Relaxed structures from a DFT study of these cases:
- an O vacancy with 2 N in place of 2 O beside it near the interface of amorphous HfO2 on amorphous In2O3
- an O vacancy near the interface of amorphous HfO2 on amorphous In2O3

They can include metastable forms and reference structures, such as a clean host or a free molecule. Learned potentials proposed many of the starting structures, and made any amorphous part.

A periodic cell (Hf40In52N2O155, charge +1, net moment 1 μB), relaxed in r2SCAN:
249
Lattice="11 0 0 0 11 0 0 0 26.2338" pbc="T T T"
O 10.885 9.492 0.004
Hf 7.73 8.124 0.222
Hf 5.614 5.458 0.324
O 9.536 7.165 0.292
O 5.825 9.458 0.283
O 10.97 4.569 0.394
In 1.813 5.667 0.53
O 3.91 6.411 0.513
O 1.05 0.843 0.572
In 9.829 0.227 0.663
O 7.717 0.878 0.761
O 2.701 3.668 0.996
O 2.769 9.68 1.117
In 5.709 0.337 1.405
In 0.735 2.911 1.411
In 4.273 8.271 1.359
O 3.764 1.27 1.599
O 6.515 7.146 1.607
O 8.66 9.365 1.657
O 9.883 1.995 1.915
In 10.745 8.319 1.875
In 7.896 2.864 2.036
O 1.536 7.223 2.036
O 5.583 4.595 2.109
In 2.101 0.162 2.45
O 6.077 2.012 2.654
In 4.178 3.073 2.687
O 0.955 4.735 2.886
O 0.193 10.179 3.04
O 8.188 4.693 3.139
O 1.334 1.958 3.304
In 7.505 9.244 3.336
O 5.611 10.186 3.261
In 6.373 6.021 3.448
O 4.294 7.482 3.367
In 10.119 5.374 3.583
In 2.363 6.437 3.749
O 10.05 7.487 3.732
In 10.262 1.476 3.956
O 8.225 2 4.086
O 3.48 4.534 4.14
O 7.165 7.621 4.469
O 2.657 10.583 4.514
In 6.307 0.97 4.593
In 1.568 3.612 4.638
O 4.306 2.028 4.652
In 4.224 9.073 4.806
O 10.409 3.458 4.862
In 0.76 9.584 5.002
O 7.881 10.467 4.96
O 2.23 8.058 5.21
In 8.159 3.707 5.333
O 6.328 5.09 5.4
O 1.274 5.608 5.523
O 9.178 5.535 5.623
In 8.935 7.559 5.642
O 10.714 0.487 5.71
In 4.753 3.746 5.812
In 3.182 0.894 6.15
O 6.663 2.463 6.204
O 5.076 10.733 6.171
O 1.827 2.613 6.459
O 10.352 8.915 6.464
O 4.576 7.967 6.612
In 8.981 10.574 6.678
In 10.736 4.886 6.873
In 2.581 6.763 6.934
In 5.963 6.399 7.143
O 4.118 5.243 7.21
O 7.54 7.957 7.161
O 4.203 2.372 7.467
In 0.305 1.636 7.55
O 9.718 3.145 7.59
O 1.881 10.969 7.661
In 5.675 9.416 7.85
In 6.02 1.459 7.909
O 1.48 5.06 8.12
O 7.388 10.821 8.089
O 9.925 6.332 8.225
O 10.101 0.142 8.413
In 2.89 3.643 8.471
O 1.627 7.749 8.488
O 7.26 5.21 8.58
In 0.435 9.418 8.569
In 8.219 7.242 9.043
O 4.691 0.036 9.061
O 5.88 7.736 9.079
O 1.458 2.216 9.383
In 8.82 3.695 9.43
In 0.535 6.216 9.554
In 2.679 0.463 9.679
O 6.615 2.415 9.658
O 9.622 8.85 9.656
In 8.623 10.862 9.994
O 4.035 4.215 10.072
In 6.045 4.477 10.123
O 10.491 4.55 10.348
O 1.403 10.027 10.44
O 9.337 1.897 10.648
In 5.556 0.907 10.918
O 6.661 10.089 10.872
O 7.903 7.368 11.131
In 5.668 8.075 11.128
In 0.347 2.799 11.161
O 7.804 4.316 11.35
O 3.598 1.376 11.404
O 0.563 7.088 11.423
O 3.548 7.49 11.352
O 5.672 5.948 11.594
In 3.604 5.448 11.719
O 1.808 4.372 11.838
In 9.728 8.261 11.752
In 1.981 8.678 11.92
O 9.065 10.296 12.006
O 6.732 1.262 12.549
In 8.294 2.644 12.487
In 7.567 5.984 12.713
O 0.919 1.502 12.838
In 0.155 5.458 12.833
O 10.228 3.618 12.98
In 2.95 2.527 13.088
O 5.94 8.629 13.156
O 0.23 9.003 13.236
In 7.226 10.297 13.175
O 9.498 6.815 13.339
O 4.236 4.219 13.402
O 3.234 9.342 13.465
In 10.402 10.904 13.457
O 9.219 1.53 14.066
O 7.191 3.471 14.293
O 1.609 3.783 14.379
O 3.697 1.185 14.638
N 6.598 6.022 14.57
O 8.867 9.4 14.606
Hf 0.095 2.575 14.675
O 0.719 6.333 14.704
Hf 4.61 8.403 14.763
In 2.273 10.588 14.776
Hf 5.439 4.22 15.015
Hf 10.475 7.982 15.085
O 6.894 0.325 15.161
O 0.47 0.499 15.226
Hf 2.317 5.376 15.591
O 1.248 8.842 15.607
Hf 7.984 2.147 15.702
O 9.674 3.579 15.717
N 3.483 7.06 15.809
O 6.365 8.511 15.814
O 3.616 3.83 16.056
O 3.903 9.819 16.07
Hf 4.977 0.687 16.22
O 9.155 6.483 16.253
O 5.955 2.547 16.389
Hf 8.099 9.993 16.473
O 9.161 0.757 16.63
Hf 7.133 6.822 16.555
O 0.904 2.395 16.691
O 5.795 5.246 16.826
O 10.052 9.238 16.873
Hf 2.353 8.429 17.208
Hf 9.402 4.714 17.333
O 1.704 5.024 17.396
Hf 0.119 0.699 17.457
O 6.271 10.703 17.507
O 8.101 3.167 17.575
O 3.675 1.14 17.666
Hf 2.607 3.033 17.717
O 7.863 8.337 17.806
O 1.568 10.322 17.817
O 0.75 7.439 18.057
Hf 6.33 3.909 18.16
O 7.704 5.571 18.338
O 4.45 3.388 18.614
O 10.626 4.443 18.821
Hf 9.996 8.573 18.828
O 8.535 10.333 18.829
O 1.508 1.569 19.013
O 10.086 1.546 19.058
O 3.225 8.952 19.058
Hf 6.614 9.632 19.13
O 5.866 7.779 19.323
Hf 2.942 0.046 19.36
Hf 1.239 5.806 19.375
O 2.143 3.838 19.64
O 3.185 6.205 19.576
O 9.074 7.197 19.935
O 4.962 10.602 19.958
Hf 0.248 2.892 20.147
O 6.152 4.444 20.18
O 10.57 9.893 20.229
Hf 7.168 6.392 20.267
Hf 8.953 0.569 20.433
Hf 4.043 7.659 20.462
O 7.208 1.776 20.585
Hf 4.108 3.609 20.567
O 0.51 7.409 20.584
O 3.706 1.639 20.79
O 7.216 10.211 21.062
O 0.319 4.884 21.195
O 1.987 10.681 21.211
O 8.467 5.098 21.311
O 9.591 2.458 21.367
Hf 5.639 0.726 21.545
O 5.487 6.684 21.51
Hf 0.876 9.058 21.724
Hf 9.933 6.494 21.843
Hf 7.469 3.46 21.854
O 1.112 2.424 21.991
O 3.215 4.692 21.995
O 7.818 7.556 22.024
O 2.801 8.034 22.011
O 5.389 2.802 22.19
O 9.351 0.085 22.377
O 10.034 8.492 22.631
Hf 2.496 1.026 22.818
O 4.278 10.894 22.751
Hf 8.071 9.528 22.893
Hf 1.345 4.409 23.021
O 6.466 4.775 23.19
O 0.704 6.449 23.17
Hf 10.25 1.744 23.302
Hf 6.467 6.799 23.39
O 6.809 0.305 23.525
O 8.236 2.781 23.555
Hf 4.457 4.366 23.631
O 6.177 8.824 23.654
O 0.835 0.558 23.827
O 2.999 2.793 23.815
O 1.179 9.014 23.811
O 9.28 6.246 23.909
O 10.788 3.61 24.007
O 4.56 6.41 23.968
Hf 2.632 7.287 23.989
O 2.504 5.202 24.52
Hf 5.038 10.283 24.556
Hf 10.487 7.851 24.686
O 8.601 8.985 24.799
O 3.15 0.411 24.872
O 3.534 8.886 24.929
O 9.367 1.088 25.037
Hf 7.436 1.736 25.109
In 9.398 4.68 25.292
O 6.922 6.536 25.403
O 4.986 3.852 25.52
Hf 1.781 10.08 25.546
O 5.488 1.106 25.592
O 1.286 7.349 25.594
In 3.533 2.225 25.881
O 7.816 3.597 26.2

A periodic cell (Hf40In52N2O155, charge +1, net moment 1 μB), relaxed in r2SCAN:
249
Lattice="11 0 0 0 11 0 0 0 26.2338" pbc="T T T"
Hf 7.729 8.12 0.204
Hf 5.569 5.481 0.293
O 9.536 7.158 0.287
O 5.839 9.47 0.264
O 10.956 4.562 0.391
In 1.792 5.663 0.549
O 3.873 6.436 0.511
O 1.046 0.837 0.574
In 9.83 0.218 0.669
O 7.716 0.872 0.764
O 2.689 3.667 0.99
O 2.771 9.677 1.123
In 5.701 0.352 1.389
In 0.725 2.902 1.406
In 4.294 8.287 1.362
O 3.755 1.275 1.59
O 6.468 7.18 1.591
O 8.662 9.361 1.639
O 9.875 1.992 1.92
In 10.734 8.322 1.871
In 7.891 2.87 2.027
O 1.508 7.217 2.047
O 5.564 4.614 2.078
In 2.093 0.16 2.453
O 6.069 2.025 2.646
In 4.172 3.083 2.673
O 0.94 4.726 2.881
O 0.183 10.173 3.041
O 8.164 4.706 3.143
O 5.584 10.19 3.229
O 1.315 1.954 3.306
In 7.48 9.267 3.299
In 6.31 6.048 3.431
O 4.285 7.474 3.369
In 10.107 5.375 3.575
In 2.354 6.439 3.746
O 10.009 7.478 3.705
In 10.243 1.487 3.968
O 8.21 2.019 4.085
O 3.469 4.541 4.127
O 7.112 7.651 4.439
O 2.64 10.588 4.515
In 6.295 0.98 4.59
O 4.292 2.037 4.639
In 1.563 3.607 4.63
In 4.213 9.075 4.803
O 10.391 3.476 4.874
O 7.88 10.476 4.929
In 0.747 9.591 5.011
O 2.217 8.061 5.199
In 8.116 3.752 5.296
O 6.3 5.116 5.384
O 1.266 5.608 5.517
O 9.17 5.563 5.645
In 8.882 7.584 5.581
O 10.7 0.493 5.718
In 4.739 3.753 5.803
In 3.176 0.898 6.148
O 5.061 10.723 6.125
O 6.648 2.49 6.196
O 10.319 8.898 6.447
O 1.816 2.613 6.453
O 4.556 7.972 6.619
In 8.97 10.572 6.666
In 10.737 4.872 6.851
In 2.575 6.765 6.916
O 7.541 7.95 7.147
O 4.092 5.246 7.197
In 5.94 6.405 7.159
O 4.196 2.374 7.453
In 0.301 1.644 7.573
O 9.771 3.167 7.664
O 1.868 10.966 7.661
In 5.667 9.454 7.828
In 6.032 1.512 7.931
O 7.381 10.859 8.043
O 1.462 5.057 8.125
O 10.094 0.139 8.417
O 9.787 6.052 8.432
O 1.535 7.737 8.419
In 2.893 3.649 8.473
O 7.179 5.234 8.591
In 0.422 9.442 8.593
O 4.689 0.039 9.035
In 8.166 7.282 9.063
O 5.887 7.789 9.068
O 1.478 2.208 9.391
In 8.948 3.976 9.447
In 0.551 6.232 9.56
O 9.615 8.82 9.638
In 2.691 0.442 9.676
O 6.552 2.402 9.714
In 8.622 10.942 9.986
O 4.038 4.214 10.066
In 6.059 4.448 10.172
O 1.424 9.999 10.453
O 9.353 1.988 10.615
O 10.604 4.611 10.555
O 6.723 10.157 10.819
In 5.555 0.913 10.933
In 5.663 8.106 11.107
In 0.38 2.745 11.185
O 7.846 7.401 11.168
O 3.541 7.464 11.229
O 3.59 1.299 11.424
O 7.842 4.409 11.372
O 0.542 7.117 11.42
O 5.65 5.964 11.596
In 3.602 5.425 11.727
In 9.693 8.26 11.75
O 1.85 4.317 11.917
In 2.005 8.632 11.931
O 9.128 10.32 11.975
In 8.327 2.7 12.471
O 6.751 1.333 12.55
In 0.076 5.424 12.73
O 0.93 1.448 12.83
In 7.428 6.058 12.843
O 10.256 3.56 13.028
In 2.977 2.462 13.11
O 5.96 8.812 13.084
In 7.306 10.403 13.17
O 9.429 6.801 13.339
O 0.245 8.958 13.266
O 4.29 4.12 13.357
O 3.265 9.063 13.544
In 10.458 10.877 13.452
O 9.212 1.486 14.051
O 7.245 3.569 14.316
O 1.637 3.665 14.418
O 3.704 1.084 14.628
O 0.699 6.283 14.607
N 6.148 6.289 14.579
O 8.889 9.401 14.589
Hf 0.102 2.49 14.687
Hf 4.872 8.195 14.691
In 2.361 10.415 14.809
Hf 5.454 4.308 14.978
Hf 10.47 7.949 15.053
O 6.917 0.332 15.163
O 0.548 0.403 15.224
Hf 2.19 5.278 15.578
Hf 7.976 2.154 15.678
O 9.72 3.541 15.733
O 1.312 8.676 15.657
N 3.408 7 15.862
O 6.452 8.613 15.85
O 3.624 3.892 16.075
O 3.98 9.713 16.094
Hf 4.987 0.618 16.211
O 9.139 6.441 16.18
O 5.955 2.542 16.37
Hf 7.152 6.811 16.501
Hf 8.122 9.992 16.475
O 9.197 0.759 16.61
O 0.922 2.332 16.698
O 10.07 9.19 16.847
O 5.779 5.284 16.858
Hf 9.421 4.684 17.33
Hf 2.371 8.419 17.315
O 1.579 4.957 17.377
Hf 0.132 0.663 17.457
O 6.323 10.736 17.527
O 3.672 1.111 17.648
O 8.111 3.155 17.56
Hf 2.623 2.996 17.715
O 7.867 8.304 17.817
O 1.58 10.28 17.841
Hf 6.324 3.889 18.12
O 0.745 7.42 18.113
O 7.725 5.559 18.305
O 4.458 3.344 18.616
Hf 9.986 8.553 18.82
O 8.566 10.305 18.819
O 10.592 4.409 18.867
O 1.527 1.545 19.026
O 10.106 1.512 19.063
O 3.239 8.949 19.149
Hf 6.626 9.626 19.127
Hf 2.966 0.044 19.385
Hf 1.218 5.772 19.393
O 5.863 7.781 19.361
O 3.173 6.21 19.504
O 2.155 3.823 19.628
O 9.117 7.146 19.925
O 4.993 10.637 19.936
Hf 0.26 2.862 20.151
O 6.174 4.417 20.151
Hf 7.192 6.366 20.231
O 10.583 9.849 20.233
Hf 8.967 0.549 20.434
Hf 4.054 7.59 20.493
O 7.23 1.754 20.591
Hf 4.127 3.588 20.565
O 0.548 7.36 20.639
O 3.702 1.627 20.808
O 7.234 10.197 21.052
O 0.333 4.856 21.212
O 1.994 10.662 21.226
O 8.466 5.088 21.318
O 9.602 2.437 21.366
Hf 5.657 0.714 21.547
O 5.511 6.607 21.515
Hf 0.89 9.032 21.731
Hf 7.485 3.439 21.848
Hf 9.943 6.473 21.852
O 1.118 2.4 22.002
O 3.228 4.686 21.982
O 7.827 7.556 21.99
O 2.824 7.987 22.041
O 5.404 2.789 22.177
O 9.367 0.063 22.374
O 10.047 8.471 22.636
O 4.29 10.871 22.743
Hf 2.506 1.005 22.823
Hf 8.08 9.508 22.885
Hf 1.355 4.387 23.032
O 6.489 4.734 23.213
O 0.679 6.412 23.218
Hf 10.261 1.721 23.304
Hf 6.523 6.759 23.38
O 6.818 0.278 23.515
O 8.251 2.75 23.545
Hf 4.472 4.355 23.624
O 6.191 8.788 23.651
O 0.846 0.537 23.84
O 3.007 2.784 23.807
O 1.195 8.989 23.816
O 9.233 6.239 23.899
O 10.793 3.591 24.012
O 4.605 6.386 24.002
Hf 2.656 7.268 24.018
O 2.526 5.188 24.515
Hf 5.055 10.263 24.547
Hf 10.495 7.831 24.688
O 8.609 8.974 24.792
O 3.162 0.397 24.869
O 3.548 8.874 24.94
O 9.374 1.063 25.037
Hf 7.447 1.721 25.107
In 9.392 4.668 25.279
O 6.938 6.516 25.411
O 4.979 3.845 25.521
Hf 1.786 10.07 25.545
O 5.494 1.104 25.573
O 1.292 7.34 25.605
In 3.53 2.221 25.872
O 7.833 3.567 26.187
O 10.89 9.484 26.231

A periodic cell (Hf40In52N2O155, charge +1, net moment 1 μB), relaxed in r2SCAN:
249
Lattice="11 0 0 0 11 0 0 0 26.2338" pbc="T T T"
O 10.893 9.487 0.018
Hf 7.727 8.13 0.236
Hf 5.569 5.488 0.333
O 9.533 7.16 0.296
O 5.839 9.467 0.27
O 10.987 4.561 0.403
O 3.879 6.452 0.531
O 1.066 0.837 0.571
In 1.797 5.688 0.602
In 9.84 0.226 0.655
O 7.736 0.861 0.753
O 2.719 3.678 0.997
O 2.79 9.682 1.124
In 5.728 0.344 1.398
In 0.758 2.905 1.413
In 4.311 8.292 1.418
O 3.78 1.274 1.598
O 6.486 7.184 1.641
O 8.66 9.342 1.683
O 9.899 1.989 1.901
In 10.72 8.329 1.91
In 7.924 2.872 2.045
O 5.577 4.608 2.107
O 1.512 7.258 2.081
In 2.118 0.158 2.459
O 6.097 2.02 2.643
In 4.184 3.073 2.696
O 0.998 4.762 2.888
O 8.244 4.731 3.032
O 0.185 10.201 3.058
O 5.606 10.171 3.236
O 1.361 1.962 3.297
In 7.476 9.197 3.347
O 4.251 7.503 3.399
In 6.484 5.95 3.452
In 10.14 5.354 3.606
In 2.355 6.449 3.789
O 10.049 7.478 3.769
In 10.278 1.448 3.929
O 8.241 2.013 4.098
O 3.491 4.52 4.164
O 7.162 7.582 4.501
O 2.65 10.57 4.511
In 6.32 0.961 4.574
O 4.323 2.003 4.646
In 1.574 3.613 4.653
O 10.431 3.439 4.798
In 4.207 9.06 4.841
O 7.875 10.453 4.943
In 0.755 9.58 5.023
O 2.212 8.056 5.272
O 6.387 5.025 5.413
In 8.265 3.601 5.499
O 9.196 5.5 5.644
O 1.272 5.595 5.557
O 10.701 0.478 5.702
In 8.943 7.529 5.673
In 4.779 3.723 5.806
In 3.178 0.873 6.143
O 6.67 2.402 6.219
O 5.067 10.695 6.167
O 1.818 2.588 6.463
O 10.343 8.91 6.483
O 4.577 7.928 6.631
In 8.97 10.565 6.667
In 10.738 4.927 6.954
In 2.585 6.75 6.988
In 5.976 6.361 7.125
O 4.132 5.21 7.219
O 7.537 7.909 7.185
O 4.2 2.342 7.449
In 0.298 1.602 7.533
O 9.617 3.12 7.453
O 1.864 10.924 7.638
In 5.991 1.394 7.892
In 5.686 9.368 7.856
O 1.5 5.032 8.145
O 7.379 10.787 8.066
O 9.995 6.426 8.252
O 10.095 0.125 8.408
In 2.899 3.602 8.461
O 7.249 5.178 8.586
O 1.635 7.702 8.567
In 0.375 9.327 8.588
O 4.678 -0.001 9.044
In 8.222 7.193 9.077
O 5.873 7.697 9.1
O 1.455 2.182 9.37
In 8.68 3.538 9.353
In 2.645 0.391 9.645
O 6.626 2.42 9.61
In 0.58 6.103 9.666
O 9.546 8.858 9.683
In 8.609 10.836 9.988
O 4.029 4.134 10.094
O 10.37 4.418 10.113
In 6.022 4.493 10.15
O 1.35 9.997 10.452
O 9.289 1.851 10.645
O 6.683 10.11 10.829
In 5.559 0.89 10.89
In 0.311 2.849 11.105
In 5.637 8.088 11.128
O 7.834 7.333 11.168
O 3.501 7.459 11.287
O 3.583 1.24 11.381
O 7.744 4.328 11.386
O 0.4 7.141 11.443
O 1.6 4.69 11.557
O 5.605 5.954 11.637
In 3.547 5.408 11.704
In 9.618 8.268 11.798
In 1.936 8.627 11.91
O 9.047 10.314 12.039
In 8.282 2.654 12.469
O 6.682 1.302 12.556
O 0.923 1.554 12.77
In 7.457 5.966 12.804
O 10.218 3.65 12.925
In 0.092 5.516 12.896
In 2.979 2.319 13.088
O 5.898 8.766 13.106
O 4.252 3.976 13.202
In 7.219 10.359 13.196
O 0.201 8.992 13.276
O 9.367 6.803 13.404
In 10.421 10.917 13.449
O 3.203 9.126 13.517
O 9.246 1.563 14.049
O 1.622 3.849 14.231
O 7.234 3.539 14.284
N 5.851 6.185 14.327
O 3.716 1.079 14.639
Hf 0.131 2.609 14.618
O 8.884 9.45 14.635
O 0.666 6.354 14.746
Hf 4.692 8.196 14.728
In 2.316 10.458 14.799
Hf 5.367 4.141 14.879
Hf 10.461 8.038 15.117
O 6.93 0.358 15.178
O 0.543 0.52 15.166
Hf 2.277 5.403 15.618
Hf 7.995 2.177 15.677
O 9.72 3.605 15.709
O 1.228 8.842 15.666
O 6.437 8.539 15.766
N 3.412 7.05 15.944
O 3.607 3.851 15.977
O 3.953 9.745 16.09
Hf 4.994 0.612 16.236
O 9.099 6.486 16.203
O 5.957 2.535 16.366
Hf 8.123 10.035 16.505
O 9.2 0.785 16.613
O 0.953 2.422 16.621
O 5.946 5.247 16.602
Hf 7.181 6.906 16.608
O 10.027 9.194 16.907
Hf 2.401 8.419 17.228
Hf 9.402 4.721 17.321
Hf 0.161 0.746 17.428
O 1.693 4.995 17.414
O 6.3 10.692 17.524
O 8.108 3.185 17.562
O 3.708 1.15 17.667
Hf 2.618 3.038 17.713
O 7.83 8.334 17.846
O 1.554 10.343 17.843
Hf 6.32 3.952 18.062
O 0.757 7.428 18.076
O 7.678 5.604 18.323
O 4.444 3.483 18.559
O 10.613 4.448 18.816
O 8.554 10.33 18.828
Hf 10.067 8.576 18.887
O 10.117 1.542 19.049
O 1.53 1.609 18.971
O 3.224 8.964 19.096
Hf 6.625 9.63 19.163
O 5.858 7.783 19.343
Hf 2.951 0.057 19.365
Hf 1.243 5.812 19.385
O 2.155 3.847 19.64
O 3.186 6.22 19.586
O 9.079 7.208 19.935
O 4.974 10.608 19.961
Hf 0.259 2.907 20.144
O 6.171 4.441 20.132
Hf 7.168 6.387 20.283
O 10.58 9.917 20.276
Hf 8.977 0.571 20.431
Hf 4.133 3.633 20.544
Hf 4.045 7.663 20.49
O 7.228 1.767 20.589
O 0.504 7.446 20.587
O 3.731 1.661 20.753
O 7.232 10.21 21.07
O 0.329 4.904 21.184
O 1.999 10.699 21.212
O 8.479 5.104 21.306
O 9.607 2.465 21.353
Hf 5.651 0.738 21.546
O 5.495 6.675 21.525
Hf 7.482 3.459 21.841
Hf 0.893 9.076 21.762
Hf 9.933 6.511 21.858
O 1.127 2.44 21.985
O 3.234 4.689 21.982
O 7.828 7.557 22.028
O 2.803 8.037 22.037
O 5.403 2.814 22.172
O 9.35 0.1 22.383
O 10.04 8.505 22.651
O 4.283 10.913 22.749
Hf 2.504 1.042 22.826
Hf 8.076 9.54 22.906
Hf 1.355 4.423 23.02
O 6.484 4.776 23.182
O 0.7 6.455 23.174
Hf 10.257 1.756 23.298
Hf 6.494 6.796 23.412
O 6.813 0.301 23.521
O 8.241 2.763 23.532
Hf 4.469 4.373 23.625
O 6.179 8.823 23.648
O 0.842 0.562 23.811
O 3.017 2.8 23.816
O 1.183 9.013 23.841
O 9.267 6.256 23.916
O 10.79 3.628 23.998
O 4.583 6.413 23.994
Hf 2.642 7.286 24.022
O 2.522 5.205 24.503
Hf 5.047 10.287 24.556
Hf 10.489 7.857 24.708
O 8.597 8.992 24.815
O 3.157 0.42 24.876
O 3.541 8.897 24.929
O 9.386 1.092 25.03
Hf 7.455 1.743 25.113
In 9.413 4.697 25.313
O 6.919 6.534 25.433
O 4.997 3.871 25.52
O 5.502 1.118 25.587
O 1.283 7.328 25.608
Hf 1.798 10.087 25.569
In 3.555 2.236 25.884
O 7.853 3.569 26.187

A periodic cell (Hf40In52N2O155, charge +2), relaxed in r2SCAN:
249
Lattice="11 0 0 0 11 0 0 0 26.2338" pbc="T T T"
O 10.877 9.509 0.003
Hf 7.714 8.153 0.229
Hf 5.498 5.544 0.275
O 9.524 7.186 0.302
O 5.834 9.509 0.256
O 10.926 4.593 0.415
O 3.808 6.5 0.525
O 1.04 0.863 0.564
In 1.747 5.705 0.641
In 9.816 0.24 0.678
O 7.709 0.891 0.774
O 2.678 3.703 0.984
O 2.77 9.727 1.123
In 5.694 0.387 1.389
In 0.722 2.916 1.376
In 4.287 8.336 1.393
O 3.756 1.319 1.589
O 6.41 7.247 1.599
O 8.653 9.386 1.658
O 9.87 2.02 1.913
In 10.721 8.372 1.889
In 7.891 2.903 2.028
O 5.541 4.664 2.055
O 1.508 7.308 2.085
In 2.096 0.199 2.454
O 6.07 2.065 2.646
In 4.175 3.125 2.672
O 0.965 4.803 2.865
O 0.172 10.229 3.046
O 8.152 4.742 3.136
O 5.567 10.225 3.227
O 1.32 2.002 3.281
In 7.454 9.299 3.308
In 6.29 6.076 3.427
O 4.277 7.51 3.396
In 10.101 5.4 3.552
O 10.015 7.502 3.712
In 2.352 6.496 3.771
In 10.254 1.526 3.956
O 8.216 2.054 4.093
O 3.484 4.579 4.136
O 7.114 7.67 4.434
O 2.645 10.628 4.504
In 6.297 1.023 4.592
O 4.307 2.073 4.645
In 1.576 3.649 4.608
O 10.405 3.529 4.834
In 4.208 9.115 4.819
O 7.857 10.505 4.941
In 0.753 9.64 5.011
O 2.22 8.114 5.233
In 8.118 3.785 5.299
O 6.3 5.138 5.387
O 1.299 5.645 5.526
In 8.889 7.615 5.565
O 10.705 0.532 5.705
O 9.174 5.592 5.652
In 4.734 3.781 5.823
In 3.18 0.942 6.134
O 5.064 10.756 6.136
O 6.654 2.515 6.217
O 1.822 2.631 6.415
O 10.319 8.938 6.449
O 4.571 7.989 6.627
In 8.975 10.627 6.653
In 10.765 4.912 6.829
In 2.603 6.794 6.928
O 7.544 7.967 7.133
O 4.119 5.269 7.24
In 5.96 6.42 7.161
O 4.19 2.407 7.487
In 0.329 1.686 7.561
O 9.789 3.204 7.628
O 1.878 10.984 7.63
In 5.679 9.466 7.821
In 6.027 1.52 7.938
O 1.485 5.056 8.12
O 7.396 10.87 8.073
O 10.114 0.183 8.386
O 9.819 6.08 8.435
O 1.552 7.758 8.425
In 0.415 9.458 8.534
In 2.955 3.713 8.557
O 7.183 5.248 8.627
O 4.723 0.038 9.04
In 8.196 7.317 9.032
O 5.923 7.805 9.076
O 1.527 2.234 9.394
In 8.969 4.037 9.383
In 2.708 0.429 9.619
In 0.61 6.23 9.564
O 9.598 8.893 9.612
O 6.535 2.401 9.739
In 8.646 10.946 9.96
O 4.024 4.292 10.191
In 6.035 4.454 10.203
O 1.396 10.026 10.397
O 10.602 4.633 10.546
O 9.427 1.974 10.563
O 6.704 10.156 10.917
In 5.565 0.935 10.963
O 7.909 7.427 11.13
In 5.646 8.066 11.107
In 0.456 2.803 11.174
O 7.879 4.352 11.317
O 3.572 7.441 11.276
O 3.577 1.158 11.425
O 0.532 7.197 11.38
O 5.719 5.948 11.72
In 9.745 8.342 11.719
In 2.025 8.667 11.836
O 1.833 4.469 11.898
In 3.676 5.423 12.027
O 9.118 10.359 11.988
In 8.417 2.617 12.335
O 6.78 1.364 12.605
In 0.099 5.472 12.679
In 7.638 6.018 12.671
O 0.913 1.47 12.844
O 10.246 3.602 13.019
In 3.003 2.212 13.149
O 5.936 8.66 13.119
In 7.24 10.336 13.143
O 4.489 3.651 13.21
O 9.517 6.903 13.311
O 0.317 9.03 13.331
O 3.205 9.189 13.464
In 10.411 10.887 13.496
O 9.194 1.545 14.057
O 1.684 3.642 14.362
O 7.253 3.901 14.528
N 7.095 5.411 14.613
O 0.65 6.215 14.607
N 3.937 6.168 14.555
Hf 4.591 8.133 14.558
O 8.846 9.383 14.592
O 3.632 0.841 14.692
Hf 0.1 2.538 14.667
Hf 5.2 4.343 14.941
In 2.201 10.252 14.887
O 6.906 0.308 15.14
Hf 10.464 7.886 15.069
O 0.498 0.429 15.266
Hf 2.247 5.279 15.401
O 6.321 8.182 15.645
Hf 7.963 2.168 15.665
O 9.694 3.546 15.728
O 1.329 8.449 15.743
O 3.557 3.731 16.032
Hf 4.962 0.674 16.219
O 3.787 9.301 16.173
O 5.897 2.502 16.297
O 9.313 6.487 16.314
Hf 8.1 10 16.437
Hf 7.213 6.7 16.509
O 9.113 0.801 16.625
O 0.864 2.409 16.702
O 5.685 5.339 16.85
O 10.077 9.309 16.844
Hf 9.428 4.676 17.336
O 1.819 5.154 17.355
O 6.196 10.54 17.393
Hf 0.069 0.729 17.468
O 8.037 3.175 17.523
Hf 2.25 8.566 17.534
O 3.63 1.081 17.638
Hf 2.571 3.075 17.717
O 7.839 8.31 17.736
O 1.515 10.328 17.889
Hf 6.267 3.937 18.096
O 0.661 7.49 18.234
O 7.711 5.553 18.306
O 4.432 3.315 18.608
O 10.679 4.42 18.796
Hf 9.89 8.585 18.786
O 8.477 10.348 18.787
O 1.504 1.6 19.018
O 10.068 1.558 19.057
Hf 6.571 9.645 19.117
O 3.223 9.05 19.297
Hf 1.224 5.818 19.421
O 5.859 7.816 19.423
Hf 2.976 0.144 19.467
O 3.162 6.316 19.524
O 2.159 3.876 19.646
O 9.094 7.157 19.915
O 5.026 10.768 19.893
O 6.133 4.45 20.123
Hf 0.254 2.895 20.18
O 10.515 9.848 20.216
Hf 7.174 6.381 20.262
Hf 8.947 0.559 20.437
O 7.229 1.776 20.597
Hf 4.12 3.615 20.571
Hf 4.057 7.62 20.593
O 0.566 7.351 20.742
O 3.657 1.661 20.847
O 7.218 10.209 21.052
O 0.306 4.862 21.208
O 1.935 10.707 21.247
O 8.455 5.094 21.307
O 9.598 2.444 21.368
Hf 5.674 0.74 21.582
O 5.507 6.606 21.568
Hf 0.858 9.057 21.762
Hf 7.483 3.45 21.859
Hf 9.924 6.492 21.872
O 1.107 2.424 22.016
O 3.225 4.718 21.978
O 7.823 7.565 21.99
O 2.811 8.003 22.113
O 5.402 2.808 22.167
O 9.357 0.076 22.371
O 10.027 8.492 22.654
O 4.273 10.87 22.725
Hf 2.501 1.03 22.844
Hf 8.064 9.524 22.889
Hf 1.339 4.41 23.052
O 6.492 4.742 23.219
Hf 10.25 1.731 23.316
O 0.607 6.392 23.28
Hf 6.575 6.758 23.43
O 6.799 0.293 23.496
O 8.246 2.749 23.539
Hf 4.465 4.388 23.63
O 6.178 8.792 23.647
O 3.002 2.813 23.81
O 1.171 8.991 23.845
O 0.837 0.549 23.855
O 9.146 6.262 23.898
O 10.78 3.601 24.029
O 4.644 6.397 24.09
Hf 2.654 7.284 24.085
O 2.536 5.209 24.501
Hf 5.046 10.274 24.549
Hf 10.476 7.845 24.712
O 8.58 8.986 24.8
O 3.163 0.425 24.864
O 9.359 1.06 25.035
O 3.535 8.904 24.96
Hf 7.443 1.746 25.123
In 9.38 4.699 25.285
O 4.975 3.87 25.524
O 6.949 6.521 25.458
O 5.492 1.125 25.563
O 1.266 7.338 25.634
Hf 1.77 10.113 25.551
In 3.534 2.253 25.874
O 7.851 3.559 26.179
